Relaxed structures from a DFT study of interstitial Mg at the Lomer edge dislocation in Si (Fd-3m)

They can include metastable forms and reference structures, such as a clean host or a free molecule. Learned potentials proposed many of the starting structures, and made any amorphous part.

The defect in the dipole's cell (MgSi560, charge +2), relaxed in r2SCAN:
561
Lattice="19.118 -19.3038 -1.9265 19.1181 19.3038 1.9234 0 0 15.3992" pbc="T T T"
Si 27.352 -6.115 -0.1
Si 19.202 -17.249 -0.001
Si 21.219 -15.868 -0.002
Si 17.397 -15.838 -0.002
Si 15.891 -11.68 -0.001
Si 19.623 -11.743 -0.002
Si 23.462 -11.74 -0.002
Si 12.125 -11.555 -0.002
Si 21.547 -10.35 -0.004
Si 25.448 -10.384 -0.005
Si 10.193 -10.291 -0.001
Si 14.048 -10.293 -0.002
Si 17.78 -10.32 -0.002
Si 8.274 -6.473 -0.001
Si 12.113 -6.473 -0.002
Si 15.82 -6.313 -0.002
Si 19.517 -6.2 -0.004
Si 23.365 -6.184 -0.002
Si 31.312 -6.055 -0.005
Si 10.193 -5.238 -0.001
Si 6.492 -5.024 -0.001
Si 13.894 -5.024 -0.002
Si 17.569 -4.815 -0.003
Si 21.375 -4.804 -0.009
Si 25.238 -4.735 -0.037
Si 33.36 -4.739 -0.011
Si 29.374 -4.566 -0.045
Si 9.002 -1.247 -0.001
Si 11.383 -1.247 -0.001
Si 5.414 -0.768 -0.001
Si 14.969 -0.765 -0.003
Si 1.547 -0.711 -0.001
Si 18.835 -0.706 -0.005
Si 35.916 -0.664 -0.007
Si 22.697 -0.639 -0.027
Si 26.641 -0.51 -0.04
Si 31.985 -0.517 -0.027
Si 18.859 -18.591 1.924
Si 17.579 -14.484 1.924
Si 21.393 -14.499 1.923
Si 19.532 -13.108 1.923
Si 23.395 -13.142 1.923
Si 15.826 -12.992 1.924
Si 10.193 -9.012 1.924
Si 14.046 -9.011 1.924
Si 17.776 -8.987 1.923
Si 21.536 -8.964 1.923
Si 25.428 -8.951 1.923
Si 29.336 -8.942 1.923
Si 8.262 -7.747 1.924
Si 12.124 -7.747 1.924
Si 15.889 -7.623 1.923
Si 19.618 -7.563 1.923
Si 23.455 -7.581 1.922
Si 27.376 -7.526 1.922
Mg 27.315 -4.523 1.923
Si 10.193 -3.994 1.924
Si 6.585 -3.724 1.924
Si 13.799 -3.725 1.924
Si 17.372 -3.462 1.923
Si 21.172 -3.449 1.923
Si 33.514 -3.358 1.923
Si 25.035 -3.276 1.921
Si 29.455 -3.035 1.924
Si 8.505 -2.478 1.924
Si 11.88 -2.478 1.924
Si 4.991 -2.099 1.925
Si 15.39 -2.096 1.923
Si 19.172 -2.045 1.923
Si 22.944 -1.96 1.922
Si 35.598 -2.013 1.922
Si 27.011 -1.795 1.922
Si 31.691 -1.842 1.923
Si 7.939 1.892 1.924
Si 12.447 1.893 1.924
Si 3.94 2.019 1.925
Si 16.446 2.023 1.923
Si 20.299 2.065 1.923
Si 24.095 2.115 1.923
Si 34.527 2.11 1.922
Si 27.619 2.487 1.921
Si 31.003 2.483 1.923
Si 10.193 3.106 1.924
Si 6.045 3.339 1.924
Si 14.34 3.341 1.924
Si 18.282 3.443 1.924
Si 22.108 3.472 1.923
Si 25.698 3.731 1.922
Si 32.926 3.727 1.922
Si 29.313 3.996 1.923
Si 8.258 7.473 1.924
Si 12.138 7.476 1.924
Si 16.042 7.568 1.924
Si 19.881 7.565 1.923
Si 23.613 7.626 1.923
Si 27.38 7.749 1.923
Si 10.196 8.912 1.922
Si 14.061 8.93 1.922
Si 17.957 8.957 1.924
Si 21.724 8.987 1.923
Si 25.457 9.012 1.923
Si 23.684 12.992 1.923
Si 16.127 13.13 1.922
Si 19.984 13.107 1.923
Si 18.123 14.498 1.923
Si 21.933 14.487 1.923
Si 19.202 -17.249 3.85
Si 21.219 -15.868 3.848
Si 17.397 -15.838 3.849
Si 15.891 -11.681 3.849
Si 19.623 -11.743 3.849
Si 23.462 -11.74 3.847
Si 12.125 -11.556 3.849
Si 21.547 -10.351 3.849
Si 10.194 -10.291 3.849
Si 14.048 -10.293 3.849
Si 17.78 -10.32 3.849
Si 8.274 -6.473 3.849
Si 12.112 -6.473 3.849
Si 15.82 -6.313 3.849
Si 19.516 -6.2 3.849
Si 23.365 -6.185 3.846
Si 10.193 -5.238 3.849
Si 6.492 -5.024 3.849
Si 13.894 -5.024 3.849
Si 17.568 -4.815 3.849
Si 9.002 -1.246 3.849
Si 11.383 -1.246 3.849
Si 5.414 -0.768 3.85
Si 14.969 -0.765 3.849
Si 7.546 0.543 3.849
Si 12.837 0.544 3.849
Si 3.608 0.667 3.85
Si 16.774 0.671 3.849
Si 28.123 1.259 3.847
Si 30.506 1.251 3.847
Si 10.195 4.566 3.849
Si 6.168 4.735 3.849
Si 14.22 4.738 3.849
Si 18.11 4.811 3.849
Si 21.925 4.824 3.85
Si 25.606 5.029 3.849
Si 33.016 5.026 3.848
Si 29.312 5.242 3.848
Si 8.232 6.026 3.849
Si 12.156 6.029 3.849
Si 16.108 6.168 3.849
Si 19.973 6.2 3.849
Si 23.679 6.315 3.848
Si 27.391 6.475 3.848
Si 31.233 6.475 3.847
Si 17.963 10.345 3.849
Si 21.727 10.32 3.848
Si 25.458 10.294 3.848
Si 14.073 10.36 3.849
Si 16.047 11.733 3.849
Si 19.884 11.742 3.849
Si 23.615 11.682 3.848
Si 12.146 11.811 3.849
Si 22.126 15.841 3.848
Si 18.31 15.864 3.849
Si 20.321 17.252 3.848
Si 25.448 -10.384 3.85
Si 27.352 -6.115 3.945
Si 31.312 -6.056 3.85
Si 21.375 -4.805 3.855
Si 25.237 -4.734 3.88
Si 33.36 -4.739 3.856
Si 29.374 -4.567 3.891
Si 1.547 -0.711 3.851
Si 18.835 -0.706 3.852
Si 35.916 -0.664 3.85
Si 22.698 -0.64 3.872
Si 26.642 -0.51 3.884
Si 31.985 -0.517 3.872
Si 20.633 0.727 3.852
Si 24.507 0.789 3.852
Si 34.12 0.781 3.851
Si 18.855 -18.593 5.774
Si 17.579 -14.484 5.774
Si 21.393 -14.499 5.773
Si 19.531 -13.108 5.774
Si 23.395 -13.141 5.773
Si 15.826 -12.992 5.774
Si 10.193 -9.012 5.774
Si 14.046 -9.011 5.774
Si 17.776 -8.987 5.774
Si 21.54 -8.96 5.773
Si 25.425 -8.956 5.779
Si 29.337 -8.948 5.779
Si 8.262 -7.747 5.774
Si 12.124 -7.747 5.774
Si 15.889 -7.623 5.774
Si 19.619 -7.564 5.775
Si 23.459 -7.574 5.782
Si 10.193 -3.993 5.774
Si 6.584 -3.724 5.774
Si 13.801 -3.724 5.774
Si 17.38 -3.46 5.774
Si 21.202 -3.434 5.778
Si 25.154 -3.32 5.795
Si 33.479 -3.341 5.779
Si 29.32 -3.083 5.796
Si 8.505 -2.478 5.774
Si 11.881 -2.479 5.774
Si 4.989 -2.099 5.775
Si 15.394 -2.097 5.774
Si 19.185 -2.05 5.775
Si 23.036 -2.014 5.78
Si 35.582 -2.017 5.774
Si 27.055 -1.886 5.783
Si 31.59 -1.889 5.78
Si 7.939 1.892 5.774
Si 12.447 1.893 5.774
Si 3.94 2.019 5.775
Si 16.446 2.023 5.775
Si 20.299 2.065 5.779
Si 24.096 2.113 5.782
Si 34.528 2.109 5.778
Si 27.621 2.485 5.775
Si 31.003 2.481 5.775
Si 10.192 3.106 5.774
Si 6.045 3.339 5.774
Si 14.34 3.341 5.774
Si 18.282 3.443 5.775
Si 22.108 3.47 5.775
Si 25.699 3.729 5.773
Si 32.925 3.726 5.772
Si 29.314 3.996 5.772
Si 8.258 7.472 5.774
Si 12.138 7.476 5.774
Si 16.042 7.568 5.775
Si 19.881 7.565 5.774
Si 23.613 7.626 5.773
Si 27.38 7.749 5.773
Si 10.196 8.912 5.777
Si 14.061 8.93 5.776
Si 17.957 8.957 5.775
Si 21.724 8.986 5.773
Si 25.457 9.011 5.773
Si 23.684 12.992 5.773
Si 16.127 13.13 5.776
Si 19.984 13.107 5.774
Si 18.123 14.498 5.775
Si 21.933 14.487 5.774
Si 27.376 -7.547 5.859
Si 19.201 -17.249 7.698
Si 21.218 -15.869 7.697
Si 17.394 -15.841 7.698
Si 15.89 -11.681 7.698
Si 19.624 -11.741 7.698
Si 23.461 -11.741 7.699
Si 12.124 -11.556 7.698
Si 25.445 -10.385 7.707
Si 10.193 -10.291 7.699
Si 14.048 -10.293 7.698
Si 17.78 -10.321 7.699
Si 21.548 -10.349 7.699
Si 8.273 -6.473 7.699
Si 12.113 -6.473 7.698
Si 15.821 -6.312 7.699
Si 19.521 -6.196 7.699
Si 23.385 -6.166 7.702
Si 27.35 -6.022 7.717
Si 31.285 -6.033 7.702
Si 10.193 -5.238 7.699
Si 6.491 -5.024 7.699
Si 13.895 -5.024 7.699
Si 17.57 -4.816 7.698
Si 21.384 -4.807 7.7
Si 25.278 -4.742 7.704
Si 33.348 -4.741 7.701
Si 29.323 -4.571 7.705
Si 9.002 -1.246 7.699
Si 11.383 -1.246 7.699
Si 5.413 -0.768 7.699
Si 14.971 -0.765 7.698
Si 1.544 -0.711 7.7
Si 18.84 -0.707 7.7
Si 22.712 -0.658 7.703
Si 35.911 -0.664 7.698
Si 26.659 -0.532 7.705
Si 31.969 -0.535 7.703
Si 7.546 0.542 7.699
Si 12.838 0.543 7.699
Si 3.607 0.666 7.7
Si 16.777 0.669 7.698
Si 20.646 0.716 7.699
Si 24.521 0.772 7.699
Si 34.106 0.771 7.698
Si 28.124 1.249 7.697
Si 30.505 1.247 7.698
Si 10.195 4.566 7.699
Si 6.169 4.736 7.699
Si 14.22 4.738 7.699
Si 18.11 4.811 7.7
Si 21.926 4.823 7.7
Si 25.607 5.028 7.699
Si 33.016 5.026 7.697
Si 29.312 5.24 7.698
Si 8.232 6.027 7.701
Si 12.156 6.029 7.7
Si 16.109 6.167 7.7
Si 19.973 6.199 7.699
Si 23.679 6.314 7.698
Si 27.392 6.474 7.698
Si 31.233 6.474 7.697
Si 17.962 10.345 7.7
Si 21.727 10.32 7.698
Si 25.458 10.294 7.698
Si 14.07 10.363 7.701
Si 16.046 11.732 7.702
Si 19.883 11.741 7.699
Si 23.615 11.681 7.698
Si 12.144 11.814 7.711
Si 22.122 15.842 7.699
Si 18.3 15.867 7.7
Si 20.315 17.251 7.699
Si 18.855 -18.593 9.623
Si 17.58 -14.484 9.621
Si 21.392 -14.5 9.622
Si 19.532 -13.108 9.622
Si 23.393 -13.144 9.622
Si 15.826 -12.992 9.623
Si 10.193 -9.012 9.623
Si 14.046 -9.01 9.623
Si 17.777 -8.985 9.623
Si 21.544 -8.958 9.622
Si 25.443 -8.938 9.622
Si 29.319 -8.93 9.622
Si 8.262 -7.747 9.624
Si 12.124 -7.747 9.623
Si 15.889 -7.623 9.623
Si 19.621 -7.563 9.622
Si 23.463 -7.574 9.622
Si 27.376 -7.494 9.622
Si 10.193 -3.993 9.624
Si 6.584 -3.724 9.624
Si 13.802 -3.723 9.623
Si 17.381 -3.46 9.622
Si 21.206 -3.433 9.622
Si 25.156 -3.332 9.622
Si 33.472 -3.34 9.622
Si 29.318 -3.097 9.622
Si 8.505 -2.478 9.623
Si 11.881 -2.478 9.624
Si 4.989 -2.099 9.624
Si 15.395 -2.098 9.623
Si 19.188 -2.052 9.623
Si 23.045 -2.018 9.622
Si 35.578 -2.019 9.622
Si 27.056 -1.892 9.622
Si 31.578 -1.892 9.622
Si 7.939 1.891 9.624
Si 12.447 1.893 9.623
Si 3.939 2.019 9.624
Si 16.447 2.022 9.623
Si 20.303 2.06 9.622
Si 24.1 2.107 9.622
Si 34.524 2.104 9.621
Si 27.622 2.482 9.621
Si 31.003 2.48 9.623
Si 10.193 3.105 9.624
Si 6.044 3.338 9.624
Si 14.341 3.34 9.623
Si 18.285 3.44 9.623
Si 22.112 3.466 9.623
Si 25.7 3.726 9.622
Si 32.925 3.724 9.622
Si 29.314 3.994 9.622
Si 8.258 7.474 9.625
Si 12.138 7.475 9.625
Si 16.041 7.569 9.624
Si 19.881 7.565 9.623
Si 23.614 7.626 9.622
Si 27.381 7.748 9.622
Si 10.198 8.912 9.633
Si 14.061 8.93 9.627
Si 17.957 8.957 9.625
Si 21.725 8.986 9.623
Si 25.458 9.011 9.623
Si 23.683 12.993 9.623
Si 16.12 13.135 9.625
Si 19.981 13.108 9.624
Si 18.119 14.497 9.624
Si 21.932 14.487 9.623
Si 19.202 -17.249 11.547
Si 21.218 -15.869 11.547
Si 17.397 -15.838 11.546
Si 15.891 -11.681 11.548
Si 19.624 -11.742 11.547
Si 23.461 -11.741 11.545
Si 12.125 -11.556 11.548
Si 25.445 -10.385 11.538
Si 10.194 -10.291 11.548
Si 14.048 -10.293 11.548
Si 17.78 -10.32 11.547
Si 21.547 -10.35 11.545
Si 8.273 -6.473 11.549
Si 12.112 -6.473 11.548
Si 15.821 -6.312 11.548
Si 19.521 -6.196 11.546
Si 23.385 -6.166 11.542
Si 27.35 -6.021 11.527
Si 31.285 -6.033 11.543
Si 10.193 -5.238 11.548
Si 6.491 -5.023 11.549
Si 13.894 -5.024 11.548
Si 17.57 -4.816 11.547
Si 21.383 -4.807 11.544
Si 25.277 -4.742 11.539
Si 33.348 -4.74 11.544
Si 29.322 -4.57 11.54
Si 9.002 -1.246 11.548
Si 11.383 -1.246 11.548
Si 5.413 -0.767 11.549
Si 14.971 -0.765 11.547
Si 1.544 -0.711 11.549
Si 18.84 -0.707 11.546
Si 22.713 -0.658 11.541
Si 35.911 -0.664 11.545
Si 26.659 -0.532 11.539
Si 31.969 -0.535 11.541
Si 7.546 0.542 11.549
Si 12.838 0.543 11.548
Si 3.607 0.666 11.549
Si 16.777 0.669 11.547
Si 20.646 0.716 11.546
Si 24.521 0.772 11.546
Si 34.106 0.771 11.545
Si 28.124 1.25 11.545
Si 30.505 1.247 11.547
Si 10.195 4.566 11.548
Si 6.168 4.735 11.549
Si 14.22 4.737 11.548
Si 18.11 4.811 11.547
Si 21.926 4.823 11.545
Si 25.607 5.028 11.546
Si 33.016 5.025 11.546
Si 29.312 5.24 11.546
Si 8.232 6.026 11.549
Si 12.157 6.027 11.549
Si 16.109 6.167 11.548
Si 19.973 6.199 11.547
Si 23.679 6.314 11.547
Si 27.392 6.474 11.547
Si 31.233 6.474 11.546
Si 17.961 10.347 11.549
Si 21.726 10.321 11.547
Si 25.458 10.294 11.547
Si 14.065 10.368 11.549
Si 16.043 11.733 11.549
Si 19.882 11.742 11.548
Si 23.615 11.682 11.547
Si 12.137 11.817 11.549
Si 22.121 15.842 11.548
Si 18.298 15.867 11.548
Si 20.314 17.25 11.548
Si 27.376 -7.547 13.386
Si 25.153 -3.319 13.448
Si 29.32 -3.082 13.45
Si 18.859 -18.591 13.472
Si 17.579 -14.484 13.472
Si 21.393 -14.499 13.472
Si 19.532 -13.108 13.471
Si 23.395 -13.141 13.471
Si 15.826 -12.992 13.473
Si 10.193 -9.012 13.473
Si 14.047 -9.01 13.473
Si 17.777 -8.986 13.472
Si 21.541 -8.96 13.471
Si 25.426 -8.956 13.465
Si 29.337 -8.948 13.465
Si 8.262 -7.747 13.473
Si 12.124 -7.747 13.473
Si 15.889 -7.623 13.472
Si 19.619 -7.564 13.47
Si 23.459 -7.573 13.462
Si 10.193 -3.993 13.473
Si 6.584 -3.724 13.473
Si 13.801 -3.724 13.473
Si 17.38 -3.46 13.471
Si 21.201 -3.434 13.466
Si 33.478 -3.341 13.466
Si 8.505 -2.478 13.473
Si 11.881 -2.478 13.473
Si 4.989 -2.099 13.474
Si 15.394 -2.097 13.472
Si 19.185 -2.05 13.47
Si 23.035 -2.013 13.464
Si 35.582 -2.017 13.47
Si 27.054 -1.886 13.461
Si 31.589 -1.888 13.465
Si 7.939 1.891 13.473
Si 12.446 1.893 13.473
Si 3.94 2.019 13.474
Si 16.446 2.022 13.472
Si 20.298 2.065 13.466
Si 24.095 2.114 13.463
Si 34.529 2.109 13.465
Si 27.621 2.485 13.467
Si 31.003 2.481 13.47
Si 10.192 3.105 13.473
Si 6.045 3.338 13.473
Si 14.34 3.341 13.473
Si 18.282 3.443 13.471
Si 22.108 3.47 13.47
Si 25.699 3.729 13.471
Si 32.925 3.726 13.472
Si 29.314 3.996 13.472
Si 8.258 7.474 13.472
Si 12.138 7.475 13.472
Si 16.041 7.569 13.473
Si 19.881 7.565 13.472
Si 23.613 7.626 13.471
Si 27.381 7.749 13.472
Si 10.198 8.912 13.465
Si 14.061 8.93 13.471
Si 17.957 8.956 13.473
Si 21.725 8.986 13.472
Si 25.457 9.011 13.472
Si 23.683 12.993 13.472
Si 16.12 13.135 13.472
Si 19.981 13.108 13.473
Si 18.119 14.497 13.472
Si 21.932 14.487 13.473
Si 7.546 0.543 15.398
Si 12.837 0.544 15.398
Si 3.608 0.667 15.399
Si 16.773 0.671 15.397
Si 20.632 0.727 15.393
Si 24.507 0.789 15.392
Si 34.12 0.781 15.392
Si 28.122 1.258 15.395
Si 30.506 1.251 15.398
Si 10.195 4.566 15.398
Si 6.169 4.736 15.398
Si 14.22 4.738 15.398
Si 18.11 4.811 15.397
Si 21.925 4.824 15.396
Si 25.607 5.03 15.396
Si 33.016 5.026 15.396
Si 29.312 5.241 15.396
Si 8.232 6.027 15.397
Si 12.156 6.029 15.397
Si 16.108 6.168 15.398
Si 19.973 6.2 15.397
Si 23.679 6.315 15.397
Si 27.392 6.475 15.397
Si 31.233 6.475 15.396
Si 17.962 10.345 15.397
Si 21.727 10.32 15.397
Si 25.458 10.294 15.397
Si 14.069 10.363 15.396
Si 16.046 11.732 15.395
Si 19.883 11.742 15.397
Si 23.615 11.681 15.397
Si 12.143 11.815 15.387
Si 22.122 15.842 15.397
Si 18.3 15.867 15.397
Si 20.315 17.251 15.397
